Relaxed surfaces of BaLa2O4 (Pnma)

Miller indices refer to the conventional cell with roughly a = 10.7 Å, b = 3.7 Å, c = 12.7 Å. A slab's termination, or an adsorbate's site, needn't be the most stable one. Unless it was free, the lattice is the bulk crystal's, which may come from another functional.

A (302) slab (16 Ba, 32 La and 64 O atoms), relaxed in r2SCAN with the first 44 atoms held:
112
Lattice="3.7027 0 0 0 43.5863 0 0 0 28.2442" pbc="T T F"
O 2.777 20.01 12.098
Ba 2.777 0.283 12.432
O 2.777 16.822 12.437
La 0.926 18.279 12.41
Ba 0.926 22.084 12.446
La 2.777 3.836 12.473
La 0.926 28.953 12.536
La 0.926 40.169 12.493
La 2.777 14.434 12.641
La 2.777 25.649 12.598
La 0.926 7.181 12.661
Ba 0.926 10.733 12.702
Ba 2.777 32.519 12.688
La 2.777 36.324 12.724
O 0.926 37.781 12.697
O 0.926 34.593 13.036
O 2.777 8.602 13.463
O 0.926 5.012 13.689
O 0.926 24.874 13.832
O 2.777 27.792 13.857
O 2.777 12.434 13.967
O 0.926 30.766 14.12
O 2.777 40.121 14.124
O 0.926 14.868 14.277
O 2.777 2.428 14.412
O 0.926 43.096 14.387
O 2.777 22.289 14.555
O 0.926 18.699 14.781
O 2.777 36.295 15.208
Ba 2.777 16.568 15.542
O 2.777 33.107 15.547
La 0.926 34.564 15.521
La 0.926 1.652 15.646
La 0.926 12.868 15.603
La 2.777 20.121 15.583
Ba 0.926 38.369 15.556
La 2.777 41.934 15.708
Ba 2.777 5.217 15.798
La 2.777 9.022 15.834
O 0.926 10.48 15.807
La 0.926 23.465 15.771
Ba 0.926 27.018 15.813
La 2.777 30.719 15.752
O 0.926 7.291 16.146
O 0.926 10.589 8.523
O 0.926 29.911 8.502
O 2.777 14.01 8.6
O 2.777 25.39 8.741
O 2.777 33.394 8.709
O 0.926 40.533 8.652
Ba 0.926 27.532 9.003
O 2.777 0.631 9.333
O 2.777 3.839 9.269
La 0.926 12.828 9.279
La 2.777 31.061 9.296
La 0.926 1.987 9.369
Ba 0.926 5.638 9.521
La 2.777 9.597 9.502
O 0.926 21.579 9.528
La 2.777 41.612 9.484
La 0.926 24.181 9.592
Ba 2.777 16.223 9.667
La 2.777 20.192 9.738
La 0.926 34.317 9.69
Ba 0.926 38.18 9.694
O 0.926 18.44 9.913
O 2.777 36.052 10.279
O 0.926 8.312 10.51
O 2.777 11.495 10.838
O 0.926 32.252 10.774
O 2.777 39.633 10.923
O 0.926 14.624 11.036
O 2.777 23.611 11.165
O 2.777 29.401 11.157
O 0.926 26.447 11.257
O 0.926 42.221 11.263
O 2.777 5.995 11.488
O 0.926 2.441 11.617
O 2.777 24.862 16.635
O 0.926 21.306 16.757
O 0.926 41.119 16.84
O 0.926 3.655 17.011
O 2.777 28.677 16.981
O 2.777 0.682 17.111
O 2.777 12.691 17.206
O 0.926 31.256 17.316
O 0.926 15.818 17.405
O 2.777 38.574 17.563
O 2.777 18.998 17.736
O 0.926 34.846 18
O 2.777 8.893 18.33
La 0.926 7.138 18.506
Ba 0.926 11.086 18.577
Ba 2.777 32.704 18.552
La 2.777 36.552 18.64
La 2.777 3.164 18.709
O 2.777 5.76 18.69
La 0.926 17.712 18.744
Ba 2.777 21.664 18.723
La 0.926 29.273 18.759
La 2.777 25.313 18.878
O 0.926 26.677 18.907
La 0.926 39.81 18.869
La 2.777 14.481 18.966
O 0.926 23.466 18.982
Ba 0.926 43.231 18.998
O 2.777 41.289 19.412
O 0.926 2.169 19.591
O 0.926 13.302 19.646
O 2.777 30.356 19.592
O 0.926 37.538 19.607
O 2.777 16.721 19.723
